Relaxed structures: Cs2NaVI6

One point defect at a time was put into Cs2NaVI6: I vacancy; Cs vacancy. The perfect cell has 30 atoms. Its lattice was held, and the atoms relaxed.

Cs2NaVI6 (P-3m1), spin-polarized, relaxed in r2SCAN:
{"group": "P-3m1", "cell": {"a": 8.226, "c": 7.401}, "sites": [["Cs", "2d", "1/3", "2/3", 0.2845], ["I", "6i", 0.1617, 0.3234, 0.7171], ["Na", "1a", 0, 0, 0], ["V", "1b", 0, 0, 0.5]]}

A neutral I vacancy in Cs2NaVI6 (P-3m1), 30-atom cell, spin-polarized, relaxed in r2SCAN:
29
Lattice="-4.1128 -7.1235 -7.4009 4.1128 -7.1235 7.4009 -8.2256 0 7.4009" pbc="T T T"
V -4.113 -7.092 -3.694
I -2.042 -8.183 -2.065
I -4.189 -4.749 -2.099
I -6.066 -8.288 -2.025
Na -4.042 -7.079 0.001
Na -0.056 -0.05 -0.009
Cs 0.077 -9.556 1.898
I -6.224 -5.896 1.969
I -2.029 -13.117 2.078
Cs -8.214 -9.529 2.141
I -4.005 -9.418 2.136
I -10.371 -5.953 2.067
I 0.008 -2.303 2.138
I -2.047 -6.05 2.197
Cs -4.033 -2.381 2.231
V -4.311 -7.001 3.496
Cs -4.191 -12.09 5.251
I -8.196 -11.951 5.338
I -5.923 -8.365 5.326
I 1.998 -8.257 5.304
I -3.988 -4.924 5.342
Cs -8.283 -4.702 5.295
I -6.288 -1.236 5.315
Cs 0.152 -4.59 5.39
Na -4.227 -7.058 7.491
I -4.14 -9.429 9.448
I -2.117 -6.005 9.447
I -6.153 -5.912 9.524
V -4.157 -7.133 11.099

A neutral I vacancy in Cs2NaVI6 (P-3m1), 30-atom cell, spin-polarized, relaxed in PBEsol:
29
Lattice="-4.0083 -6.9425 -7.3731 4.0083 -6.9425 7.3731 -8.0165 0 7.3731" pbc="T T T"
V -4.003 -6.913 -3.675
I -1.966 -7.988 -2.094
I -4.081 -4.605 -2.102
I -5.929 -8.087 -2.034
Na -3.926 -6.903 -0.01
Na -0.056 -0.042 -0.005
Cs 0.081 -9.332 2.011
I -6.077 -5.731 1.985
I -1.992 -12.761 2.11
I -10.079 -5.798 2.074
I 0.009 -2.263 2.14
Cs -8.03 -9.293 2.179
I -3.922 -9.191 2.155
I -1.987 -5.898 2.222
Cs -3.926 -2.301 2.267
V -4.213 -6.824 3.479
Cs -4.081 -11.794 5.202
I 1.94 -8.053 5.247
Cs -8.097 -4.57 5.21
I -7.98 -11.63 5.288
I -5.793 -8.152 5.264
I -3.888 -4.788 5.278
Cs 0.164 -4.46 5.279
I -6.11 -1.221 5.274
Na -4.11 -6.882 7.457
I -4.031 -9.212 9.43
I -6.018 -5.768 9.507
I -2.051 -5.839 9.452
V -4.043 -6.959 11.058

A neutral Cs vacancy in Cs2NaVI6 (P-3m1), 30-atom cell, spin-polarized, relaxed in r2SCAN:
{"group": "R3", "cell": {"a": 14.247, "c": 22.203}, "sites": [["Cs", "3a", 0, 0, 0.2401], ["Cs", "3a", 0, 0, 0.571], ["Cs", "9b", 0.0004, 0.6684, 0.762], ["I", "9b", 0.0005, 0.1742, 0.7609], ["I", "9b", 0.0023, 0.1734, 0.096], ["I", "9b", 0.0035, 0.4951, 0.2375], ["I", "9b", 0.1614, 0.3336, 0.2399], ["I", "9b", 0.1623, 0.4934, 0.0942], ["I", "9b", 0.1623, 0.3361, 0.9046], ["Na", "9b", 0.0009, 0.3307, 0.9999], ["V", "9b", 0.0009, 0.3318, 0.8338]]}

A neutral Cs vacancy in Cs2NaVI6 (P-3m1), 30-atom cell, spin-polarized, relaxed in PBEsol:
{"group": "R3", "cell": {"a": 13.885, "c": 22.119}, "sites": [["Cs", "3a", 0, 0, 0.2371], ["Cs", "3a", 0, 0, 0.5675], ["Cs", "9b", 0.0006, 0.6658, 0.4308], ["I", "9b", 0.0008, 0.1712, 0.7626], ["I", "9b", 0.0012, 0.1713, 0.097], ["I", "9b", 0.0029, 0.4975, 0.2363], ["I", "9b", 0.1624, 0.4939, 0.0949], ["I", "9b", 0.1625, 0.334, 0.2379], ["I", "9b", 0.1631, 0.3348, 0.9043], ["Na", "9b", 0.0038, 0.3354, 0.6666], ["V", "9b", 0.001, 0.3307, 0.8339]]}
